Relaxed structures from a DFT study of interstitial Si at the 30° Shockley partial in Si (Fd-3m)

They can include metastable forms and reference structures, such as a clean host or a free molecule. Learned potentials proposed many of the starting structures, and made any amorphous part.

The defect in the dipole's cell (Si577, charge +1, net moment 1 μB), relaxed in r2SCAN:
577
Lattice="20.5541 -18.8822 0.9265 19.5229 18.8822 -0.7957 0 0 15.3992" pbc="T T T"
Si 11.991 9.034 -0.314
Si 27.568 9.818 -0.268
Si 25.378 6.673 -0.175
Si 25.361 9.02 -0.185
Si 14.232 9.81 -0.201
Si 14.261 12.177 -0.181
Si 16.544 3.533 -0.08
Si 23.218 3.53 -0.064
Si 16.496 5.889 -0.148
Si 23.168 5.883 -0.121
Si 18.721 6.668 -0.12
Si 18.705 9.024 -0.137
Si 20.929 9.806 -0.133
Si 20.941 12.162 -0.106
Si 23.16 12.948 -0.132
Si 16.504 12.951 -0.116
Si 23.197 15.304 -0.067
Si 21.011 2.739 -0.04
Si 16.567 15.31 -0.046
Si 18.809 16.105 -0.02
Si 12.376 -0.413 0.142
Si 18.913 -0.399 0.09
Si 14.546 0.389 0.071
Si 21.119 0.386 0.074
Si 12.421 -2.78 0.266
Si 25.754 -2.747 0.261
Si 28.088 -6.658 0.408
Si 10.289 -6.038 0.433
Si 10.284 -3.73 0.435
Si 30.33 -3.444 0.45
Si 30.324 -5.835 0.508
Si 8.05 -6.731 0.554
Si 5.881 -2.777 0.669
Si 32.605 -2.726 0.822
Si 5.956 -0.395 0.847
Si 3.793 0.409 0.937
Si 39.567 -0.41 1.06
Si 37.38 0.397 1.106
Si 4.068 2.764 1.16
Si 6.335 3.531 1.243
Si 32.851 -0.387 1.252
Si 6.379 5.897 1.32
Si 33.127 3.615 1.42
Si 33.141 5.952 1.469
Si 8.627 6.651 1.52
Si 30.914 2.895 1.628
Si 28.7 6.713 1.605
Si 28.691 9.053 1.631
Si 10.875 9.847 1.584
Si 9.186 -0.627 1.716
Si 10.948 2.694 1.682
Si 13.134 5.881 1.683
Si 26.501 5.901 1.738
Si 15.356 9.031 1.738
Si 24.252 9.799 1.75
Si 13.17 3.517 1.764
Si 26.538 3.55 1.787
Si 19.838 5.881 1.813
Si 15.364 6.669 1.761
Si 22.055 6.665 1.803
Si 22.036 9.017 1.788
Si 17.589 9.809 1.784
Si 24.255 12.147 1.774
Si 17.609 12.168 1.812
Si 19.839 12.952 1.828
Si 28.825 -0.383 1.941
Si 17.673 2.743 1.866
Si 24.343 2.745 1.86
Si 19.89 3.526 1.872
Si 19.892 15.309 1.899
Si 22.117 16.106 1.881
Si 15.592 -0.401 2.044
Si 22.276 -0.401 1.992
Si 11.244 0.367 2.038
Si 17.796 0.391 2.008
Si 24.486 0.393 1.962
Si 17.98 -16.116 2.081
Si 20.203 -15.318 2.07
Si 20.246 -12.961 2.146
Si 20.178 -3.535 2.118
Si 15.723 -2.755 2.13
Si 22.396 -2.753 2.126
Si 30.897 0.618 2.132
Si 15.83 -12.154 2.198
Si 22.475 -12.176 2.166
Si 15.825 -9.806 2.226
Si 22.489 -9.817 2.197
Si 18.042 -9.024 2.191
Si 24.722 -9.038 2.246
Si 18.017 -6.672 2.18
Si 24.709 -6.675 2.226
Si 13.571 -5.907 2.241
Si 20.235 -5.889 2.172
Si 13.526 -3.554 2.192
Si 26.901 -3.524 2.227
Si 11.389 -9.066 2.344
Si 26.941 -5.887 2.306
Si 9.171 -2.887 2.327
Si 29.128 -2.705 2.308
Si 29.201 -9.847 2.406
Si 11.376 -6.728 2.369
Si 31.45 -6.65 2.47
Si 6.944 -5.961 2.498
Si 6.963 -3.621 2.545
Si 33.702 -5.906 2.662
Si 33.753 -3.541 2.731
Si 7.258 0.364 2.696
Si 36.021 -2.775 2.812
Si 2.725 -0.407 2.856
Si 0.537 0.399 2.905
Si 36.31 -0.421 3.02
Si 34.15 0.388 3.103
Si 7.478 2.706 3.151
Si 34.227 2.764 3.283
Si 32.035 6.715 3.415
Si 9.747 3.434 3.538
Si 29.762 3.708 3.516
Si 9.752 5.826 3.479
Si 29.796 6.021 3.542
Si 11.992 9.033 3.535
Si 11.986 6.651 3.58
Si 27.58 9.807 3.582
Si 14.313 2.736 3.731
Si 27.629 2.776 3.722
Si 16.491 5.884 3.702
Si 23.175 5.883 3.726
Si 18.717 6.666 3.73
Si 25.385 6.675 3.671
Si 18.705 9.023 3.712
Si 25.366 9.024 3.664
Si 14.23 9.815 3.652
Si 20.929 9.807 3.716
Si 14.255 12.185 3.675
Si 20.946 12.164 3.742
Si 23.168 12.95 3.715
Si 16.498 12.954 3.739
Si 27.723 0.422 3.848
Si 21.017 2.741 3.806
Si 16.538 3.526 3.77
Si 23.224 3.529 3.78
Si 16.553 15.312 3.814
Si 23.218 15.308 3.778
Si 18.793 16.106 3.836
Si 18.948 -0.398 3.923
Si 25.544 -0.395 3.94
Si 21.151 0.388 3.905
Si 21.283 -16.115 3.99
Si 16.907 -15.311 4.029
Si 23.524 -15.32 4.019
Si 19.053 -2.751 4.031
Si 12.223 -0.43 4.048
Si 14.435 0.386 3.951
Si 16.928 -12.956 4.102
Si 23.58 -12.961 4.094
Si 19.146 -12.169 4.08
Si 19.15 -9.813 4.112
Si 21.374 -9.03 4.119
Si 21.353 -6.674 4.106
Si 16.903 -5.893 4.106
Si 23.579 -5.894 4.137
Si 16.846 -3.541 4.054
Si 23.527 -3.538 4.074
Si 12.415 -2.776 4.123
Si 25.75 -2.742 4.118
Si 25.821 -12.184 4.162
Si 12.511 -9.835 4.24
Si 25.846 -9.816 4.185
Si 14.716 -9.03 4.161
Si 14.693 -6.681 4.154
Si 28.085 -9.034 4.304
Si 28.093 -6.652 4.258
Si 10.245 -5.918 4.291
Si 10.225 -3.557 4.299
Si 30.345 -3.435 4.301
Si 8.047 -6.728 4.406
Si 30.329 -5.829 4.359
Si 5.921 -2.794 4.512
Si 6.135 -0.432 4.635
Si 30.99 0.603 4.571
Si 32.635 -2.737 4.652
Si 3.929 0.391 4.742
Si 39.503 -0.409 4.948
Si 33.027 -0.408 5.005
Si 37.312 0.396 5.007
Si 4.087 2.756 5
Si 6.349 3.521 5.076
Si 33.195 3.618 5.239
Si 6.387 5.889 5.161
Si 30.994 2.888 5.323
Si 33.155 5.955 5.312
Si 8.632 6.649 5.365
Si 10.875 9.846 5.433
Si 10.921 2.68 5.546
Si 13.125 5.87 5.536
Si 28.688 6.718 5.493
Si 28.689 9.057 5.502
Si 13.156 3.502 5.618
Si 26.516 3.552 5.646
Si 26.489 5.902 5.596
Si 15.358 6.661 5.611
Si 22.055 6.664 5.649
Si 15.355 9.025 5.586
Si 22.034 9.016 5.637
Si 17.588 9.805 5.633
Si 24.249 9.797 5.599
Si 24.25 12.145 5.628
Si 17.677 2.744 5.712
Si 24.324 2.744 5.719
Si 19.892 3.527 5.719
Si 19.839 5.881 5.66
Si 17.613 12.164 5.658
Si 19.842 12.951 5.675
Si 19.898 15.308 5.741
Si 22.126 16.107 5.722
Si 15.627 -0.402 5.849
Si 29.003 -0.3 5.76
Si 17.822 0.392 5.828
Si 24.427 0.391 5.844
Si 17.966 -16.118 5.945
Si 20.192 -15.317 5.93
Si 22.234 -0.405 5.859
Si 20.242 -12.959 6
Si 15.841 -12.154 6.043
Si 22.472 -12.17 6.019
Si 22.492 -9.809 6.048
Si 18.042 -9.025 6.042
Si 18.013 -6.673 6.034
Si 20.23 -5.892 6.024
Si 13.532 -3.558 6.041
Si 20.171 -3.538 5.969
Si 15.729 -2.756 5.971
Si 22.387 -2.756 5.978
Si 11.089 0.348 5.988
Si 15.827 -9.806 6.076
Si 24.727 -9.025 6.098
Si 24.722 -6.659 6.077
Si 13.576 -5.911 6.084
Si 26.93 -3.482 6.078
Si 11.389 -9.071 6.169
Si 11.379 -6.734 6.17
Si 26.959 -5.859 6.155
Si 29.177 -2.657 6.163
Si 29.202 -9.849 6.254
Si 31.447 -6.651 6.321
Si 9.144 -2.876 6.305
Si 6.937 -5.963 6.353
Si 6.944 -3.625 6.424
Si 33.693 -5.895 6.519
Si 33.737 -3.526 6.602
Si 7.093 0.393 6.65
Si 36.002 -2.766 6.673
Si 2.782 -0.406 6.653
Si 0.589 0.398 6.717
Si 36.169 -0.403 6.917
Si 9.142 -0.624 6.96
Si 33.953 0.414 7.044
Si 7.449 2.724 7.021
Si 30.779 1.124 7.083
Si 34.172 2.771 7.164
Si 9.745 5.832 7.333
Si 32.043 6.708 7.262
Si 9.732 3.443 7.394
Si 29.784 3.523 7.396
Si 29.837 5.914 7.366
Si 11.983 6.652 7.431
Si 11.992 9.032 7.384
Si 27.565 9.819 7.432
Si 25.372 6.672 7.526
Si 25.358 9.02 7.515
Si 14.232 9.812 7.498
Si 14.26 12.18 7.519
Si 14.327 2.736 7.577
Si 27.59 2.751 7.58
Si 16.546 3.532 7.618
Si 23.21 3.531 7.636
Si 16.496 5.888 7.551
Si 23.163 5.883 7.578
Si 18.721 6.667 7.579
Si 18.705 9.024 7.562
Si 20.928 9.806 7.566
Si 20.94 12.162 7.594
Si 23.159 12.948 7.567
Si 16.503 12.952 7.583
Si 23.196 15.304 7.632
Si 27.754 0.406 7.674
Si 21.005 2.739 7.659
Si 16.564 15.311 7.656
Si 18.806 16.106 7.68
Si 21.295 -16.116 7.835
Si 12.378 -0.413 7.841
Si 18.906 -0.401 7.785
Si 25.557 -0.41 7.769
Si 14.548 0.388 7.769
Si 21.11 0.385 7.767
Si 16.876 -15.322 7.891
Si 23.534 -15.323 7.859
Si 23.585 -12.963 7.938
Si 19.137 -12.175 7.934
Si 16.837 -3.54 7.906
Si 23.521 -3.543 7.921
Si 19.044 -2.753 7.883
Si 16.915 -12.964 7.958
Si 25.826 -12.191 8.006
Si 19.147 -9.819 7.963
Si 25.847 -9.821 8.032
Si 14.709 -9.038 8.011
Si 21.37 -9.034 7.969
Si 14.681 -6.687 8.007
Si 21.351 -6.678 7.955
Si 16.892 -5.894 7.957
Si 23.577 -5.898 7.985
Si 12.422 -2.781 7.965
Si 25.744 -2.752 7.966
Si 12.494 -9.824 8.089
Si 28.09 -6.654 8.108
Si 10.289 -6.039 8.133
Si 10.284 -3.73 8.135
Si 28.085 -9.037 8.151
Si 30.326 -5.834 8.209
Si 30.337 -3.44 8.161
Si 8.049 -6.73 8.253
Si 5.88 -2.775 8.369
Si 32.606 -2.718 8.531
Si 5.955 -0.394 8.547
Si 3.791 0.409 8.637
Si 39.557 -0.409 8.762
Si 37.365 0.396 8.81
Si 4.068 2.764 8.86
Si 6.335 3.531 8.942
Si 32.833 -0.38 8.99
Si 6.378 5.896 9.019
Si 33.126 3.606 9.119
Si 33.138 5.944 9.175
Si 8.627 6.65 9.219
Si 28.694 6.699 9.303
Si 28.69 9.045 9.322
Si 10.876 9.843 9.281
Si 9.187 -0.627 9.416
Si 10.949 2.694 9.381
Si 30.922 2.862 9.361
Si 13.134 5.881 9.382
Si 26.491 5.897 9.439
Si 15.356 9.031 9.437
Si 13.171 3.517 9.463
Si 26.508 3.547 9.512
Si 19.836 5.88 9.514
Si 15.365 6.669 9.46
Si 22.053 6.665 9.504
Si 22.035 9.017 9.488
Si 17.589 9.809 9.484
Si 24.25 9.799 9.45
Si 24.254 12.147 9.474
Si 17.609 12.168 9.511
Si 19.838 12.952 9.528
Si 17.672 2.742 9.567
Si 24.317 2.742 9.568
Si 19.888 3.526 9.574
Si 19.891 15.309 9.598
Si 22.116 16.106 9.581
Si 15.591 -0.402 9.744
Si 22.241 -0.405 9.695
Si 28.81 -0.381 9.656
Si 11.246 0.367 9.737
Si 17.796 0.39 9.708
Si 24.435 0.391 9.675
Si 17.973 -16.119 9.79
Si 20.197 -15.32 9.774
Si 20.244 -12.963 9.848
Si 20.171 -3.539 9.817
Si 15.723 -2.756 9.83
Si 22.387 -2.756 9.826
Si 15.827 -12.16 9.898
Si 22.473 -12.178 9.866
Si 15.823 -9.811 9.926
Si 22.488 -9.819 9.897
Si 18.039 -9.028 9.89
Si 24.72 -9.04 9.946
Si 18.013 -6.676 9.88
Si 24.707 -6.678 9.926
Si 13.57 -5.91 9.941
Si 20.23 -5.893 9.872
Si 13.525 -3.556 9.892
Si 26.896 -3.527 9.929
Si 11.388 -9.072 10.043
Si 26.939 -5.89 10.006
Si 9.171 -2.887 10.026
Si 29.123 -2.707 10.013
Si 30.89 0.591 9.994
Si 29.201 -9.849 10.104
Si 11.375 -6.732 10.068
Si 31.453 -6.656 10.167
Si 6.943 -5.96 10.197
Si 6.963 -3.62 10.244
Si 33.702 -5.904 10.361
Si 33.752 -3.539 10.439
Si 7.259 0.364 10.396
Si 36.02 -2.775 10.515
Si 2.723 -0.407 10.555
Si 0.533 0.399 10.605
Si 36.299 -0.422 10.731
Si 34.135 0.38 10.84
Si 7.479 2.706 10.85
Si 34.202 2.761 11.001
Si 32.029 6.711 11.118
Si 9.748 3.434 11.237
Si 9.753 5.826 11.178
Si 29.79 6.014 11.235
Si 11.993 9.032 11.235
Si 29.767 3.705 11.251
Si 11.987 6.65 11.28
Si 27.581 9.802 11.277
Si 14.313 2.736 11.431
Si 27.631 2.762 11.423
Si 16.491 5.884 11.402
Si 23.173 5.883 11.427
Si 18.717 6.665 11.43
Si 25.384 6.675 11.374
Si 18.705 9.023 11.411
Si 25.365 9.024 11.364
Si 14.231 9.814 11.35
Si 20.929 9.807 11.416
Si 14.256 12.183 11.374
Si 20.946 12.164 11.441
Si 23.168 12.95 11.415
Si 16.498 12.953 11.439
Si 21.01 2.74 11.511
Si 16.538 3.526 11.471
Si 23.215 3.53 11.49
Si 16.555 15.312 11.515
Si 23.218 15.307 11.477
Si 18.794 16.105 11.537
Si 18.94 -0.399 11.629
Si 25.509 -0.404 11.63
Si 21.139 0.388 11.615
Si 27.681 0.399 11.556
Si 21.281 -16.116 11.692
Si 16.887 -15.315 11.736
Si 23.523 -15.321 11.719
Si 19.051 -2.752 11.732
Si 12.224 -0.43 11.747
Si 14.436 0.386 11.652
Si 16.921 -12.959 11.806
Si 23.579 -12.962 11.794
Si 19.141 -12.173 11.781
Si 19.146 -9.816 11.812
Si 21.37 -9.034 11.818
Si 21.348 -6.678 11.805
Si 16.901 -5.895 11.805
Si 23.574 -5.9 11.836
Si 16.844 -3.542 11.755
Si 23.518 -3.544 11.772
Si 12.415 -2.777 11.823
Si 25.738 -2.749 11.817
Si 25.82 -12.187 11.861
Si 12.509 -9.839 11.939
Si 25.844 -9.819 11.884
Si 14.714 -9.032 11.861
Si 14.692 -6.683 11.854
Si 28.084 -9.039 12.002
Si 28.091 -6.659 11.957
Si 10.245 -5.919 11.989
Si 10.225 -3.558 11.998
Si 30.344 -3.452 11.998
Si 8.047 -6.732 12.102
Si 30.33 -5.841 12.054
Si 5.921 -2.795 12.211
Si 6.136 -0.432 12.334
Si 32.631 -2.738 12.359
Si 3.93 0.391 12.44
Si 30.929 0.6 12.455
Si 32.99 -0.409 12.731
Si 39.504 -0.409 12.65
Si 37.314 0.397 12.711
Si 4.089 2.755 12.699
Si 6.35 3.52 12.775
Si 33.134 3.612 12.945
Si 6.387 5.889 12.86
Si 33.143 5.949 13.018
Si 30.935 2.861 13.07
Si 8.632 6.648 13.065
Si 10.875 9.844 13.132
Si 10.92 2.68 13.246
Si 13.124 5.871 13.236
Si 28.692 6.72 13.197
Si 28.688 9.056 13.198
Si 13.155 3.502 13.319
Si 26.529 3.549 13.349
Si 26.495 5.9 13.295
Si 15.358 6.661 13.311
Si 15.355 9.024 13.285
Si 22.035 9.016 13.337
Si 17.588 9.804 13.333
Si 24.25 9.797 13.299
Si 24.25 12.145 13.328
Si 28.976 -0.365 13.408
Si 17.676 2.744 13.414
Si 24.333 2.744 13.419
Si 19.89 3.528 13.423
Si 19.84 5.882 13.362
Si 22.056 6.665 13.351
Si 17.613 12.163 13.358
Si 19.843 12.951 13.374
Si 19.9 15.308 13.441
Si 22.128 16.106 13.421
Si 17.82 0.392 13.534
Si 24.43 0.391 13.548
Si 17.959 -16.116 13.646
Si 20.188 -15.318 13.63
Si 15.626 -0.402 13.552
Si 22.236 -0.404 13.565
Si 20.239 -12.96 13.7
Si 15.83 -12.155 13.744
Si 22.469 -12.173 13.719
Si 22.488 -9.814 13.747
Si 18.04 -9.026 13.742
Si 18.013 -6.674 13.733
Si 20.229 -5.892 13.724
Si 13.532 -3.558 13.741
Si 20.171 -3.539 13.67
Si 15.729 -2.756 13.672
Si 22.386 -2.756 13.678
Si 11.088 0.348 13.687
Si 15.824 -9.807 13.776
Si 24.721 -9.034 13.797
Si 24.713 -6.671 13.775
Si 13.576 -5.91 13.783
Si 26.913 -3.514 13.773
Si 29.15 -2.695 13.844
Si 11.389 -9.07 13.869
Si 11.38 -6.734 13.869
Si 26.948 -5.881 13.852
Si 29.202 -9.851 13.953
Si 31.447 -6.655 14.02
Si 9.145 -2.877 14.004
Si 6.938 -5.966 14.051
Si 6.945 -3.627 14.122
Si 33.694 -5.902 14.219
Si 33.739 -3.535 14.298
Si 7.093 0.393 14.349
Si 36.002 -2.768 14.373
Si 2.786 -0.406 14.352
Si 0.596 0.399 14.414
Si 36.176 -0.405 14.622
Si 9.142 -0.624 14.66
Si 33.974 0.42 14.726
Si 7.45 2.724 14.72
Si 34.167 2.782 14.853
Si 9.745 5.832 15.033
Si 32.032 6.719 14.964
Si 9.732 3.443 15.094
Si 29.842 3.561 15.063
Si 29.83 5.916 15.077
Si 11.982 6.653 15.131
Si 27.83 0.42 15.338
Si 14.326 2.736 15.277
Si 27.657 2.767 15.262
Si 25.622 -0.397 15.445
Si 21.298 -16.116 15.531
Si 16.869 -15.316 15.59
Si 23.536 -15.323 15.557
Si 23.585 -12.963 15.637
Si 19.137 -12.172 15.633
Si 16.839 -3.538 15.607
Si 23.528 -3.536 15.62
Si 19.047 -2.752 15.584
Si 16.915 -12.958 15.656
Si 25.827 -12.192 15.705
Si 19.148 -9.816 15.662
Si 25.846 -9.823 15.732
Si 14.71 -9.033 15.711
Si 21.372 -9.032 15.669
Si 14.683 -6.683 15.707
Si 21.354 -6.675 15.654
Si 16.894 -5.892 15.657
Si 23.581 -5.894 15.684
Si 12.496 -9.818 15.79
Si 28.085 -9.039 15.851
